Relaxed structures from a DFT study of interstitial H near the interface of amorphous Al2O3 on amorphous In3GaZn2O8

They can include metastable forms and reference structures, such as a clean host or a free molecule. Learned potentials proposed many of the starting structures, and made any amorphous part.

A periodic cell (Al52Ga10HIn30O158Zn20, charge -1), relaxed in r2SCAN:
271
Lattice="11 0 0 0 11 0 0 0 26.1985" pbc="T T T"
O 0.425 10.124 0.211
In 8.36 3.491 0.312
O 7.561 9.434 0.27
In 2.573 3.733 0.611
O 5.617 7.101 0.642
Zn 3.626 0.356 0.794
Zn 6.937 0.188 0.854
O 9.31 5.174 1.006
Ga 5.772 5.204 1.062
In 3.538 7.437 1.118
In 9.427 9.144 1.128
O 6.007 3.156 1.164
O 1.385 7.765 1.207
O 3.889 5.196 1.429
In 0.152 6.06 1.451
Zn 0.072 2.488 1.579
O 9.209 2.259 1.726
O 3.318 9.686 1.744
O 3.323 2.058 1.929
Zn 1.379 9.752 1.965
O 1.073 4.007 2.292
O 9.436 7.51 2.449
O 5.853 0.108 2.469
O 0.879 0.842 2.549
O 8.853 10.561 2.578
Zn 8.488 5.721 2.679
In 5.352 2.128 2.813
O 6.564 5.596 2.771
O 3.98 7.262 3.185
Zn 4.118 5.176 3.417
Ga 10.349 0.154 3.473
Ga 2.348 1.581 3.471
Zn 8.867 2.759 3.534
O 0.577 6.544 3.644
O 0.241 9.484 3.624
In 4.307 9.479 3.582
O 7.175 1.978 3.963
O 9.449 4.528 4.026
Ga 10.184 7.756 4.15
O 4.716 3.529 4.22
O 6.175 8.924 4.212
In 7.275 10.71 4.177
O 3.529 0.384 4.28
In 0.649 4.455 4.326
Zn 2.333 7.143 4.288
O 10.045 1.522 4.612
In 6.421 6.882 4.559
O 2.664 5.311 4.828
O 1.775 2.604 4.892
O 8.536 7.147 5.055
O 2.958 8.736 5.221
Zn 1.189 9.515 5.356
In 6.312 2.889 5.646
O 8.819 10.171 5.611
O 6.845 5.006 5.694
O 10.844 8.139 5.915
O 6.312 0.5 5.981
Zn 4.282 0.525 6.051
In 8.956 5.022 6.068
In 3.147 3.919 6.2
O 0.11 4.868 6.318
O 5.181 6.971 6.282
In 9.169 1.059 6.476
Zn 1.184 1.609 6.515
O 4.503 2.395 6.619
O 8.143 2.968 6.742
O 1.205 10.678 6.848
In 8.855 8.428 6.885
Zn 0.385 6.597 7.068
In 3.892 8.277 7.135
Zn 5.865 5.512 7.328
O 10.628 1.971 7.532
O 4.277 10.325 7.611
O 2.113 2.872 7.726
O 9.367 6.451 7.671
O 1.79 7.784 7.863
In 6.413 10.779 7.998
O 4.166 4.753 8.071
O 7.162 8.771 8.071
Ga 0.926 9.492 8.196
O 8.345 0.567 8.369
In 3.978 2.576 8.704
In 7.774 2.791 8.842
O 10.17 9.181 8.779
O 5.937 1.744 8.877
O 6.828 4.833 8.912
In 0.378 3.05 9.095
Zn 8.623 5.622 9.261
O 4.354 8.081 9.264
O 9.44 3.869 9.679
Zn 2.287 7.533 9.811
O 1.779 9.683 9.832
In 3.909 10.144 9.857
O 3.221 1.111 9.996
In 6.553 8.246 10.028
In 9.274 0.088 10.145
In 4.83 5.21 10.053
O 6.02 10.305 10.204
Ga 10.159 8.073 10.33
O 10.835 1.381 10.383
O 1.852 3.75 10.371
O 8.503 7.229 10.408
O 0.532 6.926 10.593
Zn 1.465 0.459 10.672
O 4.629 3.258 10.704
O 7.946 1.668 10.846
Zn 5.954 1.6 10.88
O 3.2 6.325 11.043
O 6.002 6.496 11.157
O 9.851 9.538 11.504
Ga 3.004 2.752 11.565
In 9.218 2.957 11.823
In 1.432 5.324 11.815
O 3.675 9.543 11.998
Zn 7.877 6.388 12.119
O 2.08 1.305 12.324
In 4.466 7.492 12.291
O 10.83 4.035 12.354
O 7.894 4.527 12.497
O 6.254 8.615 12.54
O 5.239 1.274 12.635
Zn 5.439 10.376 12.724
O 2.894 4.101 12.828
O 9.987 1.419 13.26
Ga 9.89 8.992 13.289
O 8.661 7.597 13.461
Ga 0.802 1.452 13.598
O 0.59 8.405 13.73
In 2.428 9.494 13.666
O 0.881 5.697 13.98
O 3.399 7.559 14.009
Ga 5.803 2.137 14.131
Al 10.925 4.253 14.08
O 5.63 3.977 14.186
Al 7.495 4.256 14.2
O 7.627 2.446 14.357
Zn 3.78 4.536 14.378
In 7.071 8.503 14.531
O 6.127 10.365 14.593
O 1.275 10.977 14.594
O 0.92 2.933 14.677
O 9.375 4.563 14.848
O 9.361 9.95 14.798
Al 0.696 7.105 14.94
In 9.053 1.113 15.148
O 7.234 5.739 15.298
O 3.002 9.403 15.734
O 5.099 1.599 15.817
O 10.139 7.263 15.835
O 4.006 5.79 15.92
Al 8.937 5.938 15.896
Al 3.596 7.654 15.868
O 5.576 7.696 15.927
Al 5.948 0.058 16.171
O 1.868 6.89 16.209
O 2.95 3.551 16.256
Al 9.707 8.983 16.3
Al 1.753 10.541 16.308
Al 1.137 2.666 16.442
Al 5.741 5.864 16.37
O 10.302 2.152 16.534
O 7.61 0.46 16.581
O 8.012 8.531 16.589
Al 2.316 5.202 16.709
O 1.953 1.179 16.904
Al 4.476 2.886 16.918
O 0.234 9.7 16.95
O 0.609 4.308 17.084
O 5.704 4.179 17.181
O 8.837 5.098 17.447
O 5.411 9.878 17.375
Al 9.703 3.508 17.493
Al 6.484 8.313 17.464
O 7.965 2.842 17.847
O 6.599 6.417 17.94
O 3.809 7.785 17.861
Al 7.228 4.433 18.097
Al 7.851 1.131 18.186
O 2.517 10.289 18.231
O 4.163 2.051 18.419
Al 4.025 9.442 18.369
O 2.517 5.315 18.458
Al 2.457 1.168 18.744
Al 0.738 9.617 18.713
O 9.385 0.61 18.763
O 1.317 2.56 18.903
Al 2.68 6.978 18.953
Al 1.09 4.359 19.118
O 6.45 0.594 19.154
O 1.294 7.996 19.169
O 6.795 8.566 19.216
O 10.078 3.464 19.274
O 10.125 9.093 19.391
O 10.997 5.726 19.512
O 0.718 0.169 19.671
Al 10.726 1.805 19.727
Al 7.199 6.84 19.66
Al 5.062 1.556 19.913
O 7.47 4.751 19.857
Al 10.633 7.452 19.969
Al 9.402 5.033 20.061
O 8.891 6.802 20.087
O 4.528 9.396 20.148
Al 6.416 10.025 20.279
Al 9.541 10.572 20.258
O 3.381 0.889 20.375
O 3.444 6.826 20.531
H 9.574 1.276 20.849
O 5.89 2.864 20.926
O 1.883 4.362 20.914
O 5.928 6.424 20.858
O 8.008 10.257 21.055
Al 6.123 4.674 21.29
Al 4.839 7.817 21.269
O 5.575 0.392 21.408
O 0.667 1.895 21.369
Al 0.945 0.163 21.547
Al 3.812 10.525 21.497
Al 2.989 5.544 21.639
O 2.125 9.838 21.617
O 0.197 7.389 21.663
O 9.78 4.67 21.768
O 10.456 10.288 21.815
O 6.21 8.799 21.933
Al 1.514 3.129 22.124
Al 6.438 1.738 22.248
O 4.392 4.598 22.205
Al 1.736 8.16 22.426
Al 0.206 5.757 22.582
O 3.685 8.255 22.607
Al 7.637 9.512 22.605
O 8.113 2.156 22.754
O 7.177 4.79 22.81
O 1.987 6.336 22.839
Al 8.73 3.863 22.931
O 2.864 2.414 23.043
O 0.761 4.087 23.335
O 3.998 10.899 23.34
O 1.044 0.395 23.54
Al 4.194 3.446 23.549
O 9.006 8.83 23.509
Al 10.483 9.943 23.499
O 5.614 2.388 23.697
O 7.067 10.934 23.652
Al 2.686 0.881 23.931
O 0.783 8.768 23.914
O 10.211 5.962 24.032
O 5.04 6.357 24.138
Al 8.351 1.159 24.243
Al 6.598 5.693 24.248
Al 4.153 7.816 24.228
Al 5.417 10.7 24.383
Al 9.333 7.358 24.507
O 9.816 0.262 24.608
O 9.325 3.547 24.576
O 5.395 9.004 24.839
Al 0.015 4.13 24.914
O 7.62 7.029 24.865
O 4.063 3.408 25.325
Al 0.526 0.706 25.364
O 2.846 8.017 25.38
O 2.364 0.793 25.623
Al 5.715 2.557 25.612
O 6.63 4.537 25.586
O 7.476 1.726 25.673
Al 1.054 8.43 25.675
O 5.206 0.715 25.836
O 0.391 2.462 25.82
Al 6.584 8.136 25.833
O 10.275 7.843 25.909
O 1.097 5.039 26.005

A periodic cell (Al52Ga10HIn30O158Zn20, charge +1), relaxed in HSE06:
271
Lattice="11 0 0 0 11 0 0 0 26.1985" pbc="T T T"
O 7.549 9.466 0.214
O 0.354 10.069 0.188
In 8.177 3.524 0.491
O 5.525 7.208 0.61
In 2.622 3.746 0.669
Zn 6.919 0.197 0.807
Zn 3.59 0.347 0.772
O 9.282 5.142 0.994
O 6.021 3.136 1.113
Ga 5.749 5.353 1.052
In 3.448 7.479 1.085
O 1.295 7.704 1.117
In 9.376 9.076 1.102
O 3.892 5.221 1.413
In 0.138 5.976 1.438
Zn 0.049 2.416 1.618
O 9.175 2.239 1.726
O 3.267 9.672 1.73
O 3.306 2.03 1.916
Zn 1.331 9.709 1.951
O 1.063 3.967 2.261
O 5.861 0.112 2.426
O 9.483 7.463 2.398
O 0.867 0.793 2.567
O 8.864 10.486 2.579
O 6.568 5.663 2.732
Zn 8.507 5.711 2.721
In 5.372 2.11 2.777
O 3.902 7.259 3.131
Zn 4.133 5.168 3.429
Ga 10.335 0.071 3.51
Ga 2.354 1.525 3.483
Zn 8.886 2.682 3.574
O 0.588 6.479 3.604
O 0.26 9.426 3.631
In 4.263 9.425 3.576
O 7.168 1.934 3.96
O 9.46 4.473 4.018
Ga 10.218 7.711 4.117
O 4.764 3.503 4.159
O 6.145 8.91 4.175
In 7.26 10.682 4.178
O 3.536 0.332 4.28
In 0.666 4.413 4.317
Zn 2.327 7.085 4.309
O 10.046 1.452 4.63
In 6.46 6.891 4.592
O 2.681 5.248 4.836
O 1.777 2.566 4.888
O 8.561 7.125 4.995
O 2.947 8.687 5.228
Zn 1.19 9.474 5.396
In 6.309 2.873 5.622
O 8.823 10.156 5.606
O 6.875 4.985 5.676
O 10.851 8.079 5.888
Zn 4.328 0.493 6.05
O 6.347 0.476 6.004
In 8.975 4.952 6.065
O 5.164 6.916 6.248
In 3.101 3.889 6.258
O 0.125 4.847 6.284
In 9.159 1.024 6.509
Zn 1.161 1.584 6.538
O 4.507 2.385 6.599
O 8.108 2.928 6.756
In 8.897 8.389 6.849
O 1.146 10.648 6.877
Zn 0.378 6.561 7.076
In 3.896 8.231 7.121
Zn 5.864 5.459 7.307
O 10.59 2.055 7.487
O 9.351 6.389 7.641
O 4.323 10.262 7.598
O 2.121 2.809 7.774
O 1.79 7.744 7.866
O 7.179 8.719 7.962
In 6.448 10.736 8.011
O 4.165 4.699 8.07
Ga 0.93 9.45 8.227
O 8.366 0.544 8.427
In 4.008 2.502 8.698
O 10.182 9.098 8.775
O 5.958 1.697 8.935
In 7.774 2.767 8.86
O 6.813 4.811 8.917
In 0.348 2.987 9.127
O 4.387 7.986 9.208
Zn 8.628 5.578 9.255
O 9.418 3.826 9.744
Zn 2.235 7.495 9.825
O 1.828 9.616 9.836
In 3.966 10.059 9.845
In 6.549 8.111 9.855
O 3.293 1.016 9.961
In 4.775 5.215 10.035
In 9.244 0.1 10.237
O 6.077 10.137 10.182
O 10.887 1.276 10.335
Ga 10.12 8.049 10.342
O 1.747 3.776 10.416
O 8.478 7.179 10.416
Zn 1.547 0.423 10.656
O 4.568 3.26 10.703
O 0.489 6.908 10.654
Zn 5.926 1.659 10.932
O 7.95 1.693 10.919
O 3.171 6.312 11.052
O 5.979 6.49 11.141
O 9.812 9.507 11.526
Ga 2.939 2.835 11.569
In 9.184 2.987 11.924
In 1.361 5.338 11.877
O 3.715 9.51 12.003
Zn 7.826 6.423 12.176
O 2.095 1.353 12.296
In 4.458 7.459 12.293
O 10.791 4.02 12.51
O 5.341 1.193 12.689
O 7.952 4.572 12.709
O 6.204 8.522 12.743
O 2.867 4.15 12.847
Zn 5.516 10.309 12.752
O 10.025 1.415 13.324
Ga 9.909 8.963 13.311
O 8.679 7.586 13.529
Ga 0.849 1.456 13.601
In 2.459 9.44 13.653
O 0.61 8.39 13.759
O 0.869 5.681 14.042
O 3.391 7.527 14.011
Ga 5.902 1.956 14.23
Al 10.964 4.219 14.237
O 5.618 3.81 14.268
Al 7.392 4.179 14.317
Zn 3.798 4.422 14.405
O 7.701 2.409 14.485
In 7.122 8.543 14.601
O 1.361 10.961 14.552
O 6.365 10.496 14.683
O 0.961 2.875 14.762
O 9.408 9.938 14.828
Al 0.738 7.101 14.976
In 9.167 1.088 15.23
O 9.554 4.429 15.31
O 7.288 5.626 15.42
O 3.069 9.385 15.729
Al 3.633 7.63 15.847
O 4.046 5.768 15.903
O 10.198 7.262 15.888
O 5.63 7.665 15.942
O 5.263 1.556 15.97
Al 8.962 5.984 16.032
O 1.921 6.889 16.232
Al 1.827 10.536 16.25
Al 6.174 0.06 16.32
O 3.028 3.528 16.287
Al 9.759 8.973 16.306
Al 5.749 5.851 16.422
Al 1.248 2.644 16.525
O 8.075 8.456 16.623
O 10.417 2.054 16.726
Al 2.394 5.202 16.701
O 7.859 0.399 16.808
O 2.078 1.145 16.879
O 0.285 9.742 16.921
Al 4.548 2.865 16.968
O 0.69 4.335 17.04
Al 9.783 3.648 17.262
O 5.717 4.187 17.258
O 5.506 9.84 17.396
Al 6.529 8.266 17.487
O 8.893 5.231 17.646
O 8.047 2.926 17.766
O 3.85 7.755 17.847
O 6.6 6.413 17.983
Al 7.258 4.474 18.124
O 2.583 10.277 18.223
Al 7.914 1.284 18.329
Al 4.069 9.41 18.309
O 4.193 2.044 18.468
O 2.556 5.321 18.454
Al 2.537 1.15 18.707
Al 0.829 9.658 18.652
O 1.445 2.608 18.791
Al 2.687 6.989 18.928
Al 1.081 4.409 19.03
O 6.463 0.654 19.146
O 10.21 3.545 19.123
O 1.316 8.042 19.141
O 6.811 8.559 19.238
O 10.138 9.143 19.258
O 9.295 0.966 19.405
O 0.045 5.813 19.41
O 0.76 0.257 19.526
Al 10.88 1.908 19.468
Al 7.194 6.837 19.7
O 7.482 4.744 19.886
Al 9.43 5.092 19.853
Al 10.652 7.486 19.874
Al 5.054 1.569 19.96
O 8.909 6.852 20.019
O 4.497 9.381 20.101
Al 6.347 10.015 20.243
Al 9.45 10.398 20.236
O 3.291 0.923 20.416
O 3.424 6.822 20.525
O 1.793 4.391 20.906
O 5.922 6.402 20.881
O 5.917 2.81 21.01
O 7.932 10.285 21.044
O 5.489 0.347 21.33
O 0.391 1.967 21.251
Al 6.151 4.638 21.316
Al 4.812 7.801 21.253
Al 0.94 0.252 21.411
O 2.031 9.859 21.52
Al 3.748 10.493 21.454
O 9.847 4.738 21.577
Al 2.957 5.534 21.615
O 0.164 7.489 21.582
O 10.377 10.499 21.711
H 8.814 1.808 21.865
O 6.157 8.796 21.907
Al 1.333 3.159 22.07
O 4.363 4.592 22.183
Al 6.388 1.566 22.327
Al 0.176 5.835 22.428
Al 1.689 8.216 22.362
O 8.19 2.031 22.567
O 3.616 8.333 22.555
Al 7.494 9.62 22.619
O 1.91 6.367 22.779
O 7.195 4.887 22.862
O 2.723 2.487 23.008
Al 8.938 4.582 23.056
O 0.6 4.127 23.317
O 3.926 10.967 23.274
O 0.991 0.457 23.407
O 8.936 8.987 23.43
Al 10.432 10.057 23.394
O 6.849 0.054 23.506
Al 4.137 3.437 23.507
O 5.606 2.442 23.677
O 9.808 6.042 23.681
O 0.698 8.839 23.834
Al 2.61 0.923 23.858
O 4.919 6.408 24.087
Al 4.065 7.883 24.188
Al 8.686 1.676 24.311
Al 6.481 5.787 24.253
Al 5.316 10.756 24.349
Al 9.186 7.504 24.389
O 9.823 0.362 24.543
O 9.321 3.446 24.458
O 7.495 7.164 24.781
O 5.294 9.071 24.813
Al 0.088 3.829 24.957
O 4.014 3.375 25.292
O 2.751 8.043 25.325
Al 0.52 0.593 25.358
O 2.33 0.688 25.542
O 7.48 1.841 25.576
Al 5.672 2.544 25.576
O 6.598 4.698 25.634
Al 0.962 8.421 25.605
O 5.187 0.742 25.821
O 0.325 2.301 25.83
O 10.195 7.824 25.77
Al 6.492 8.232 25.805
O 1.043 4.899 25.969
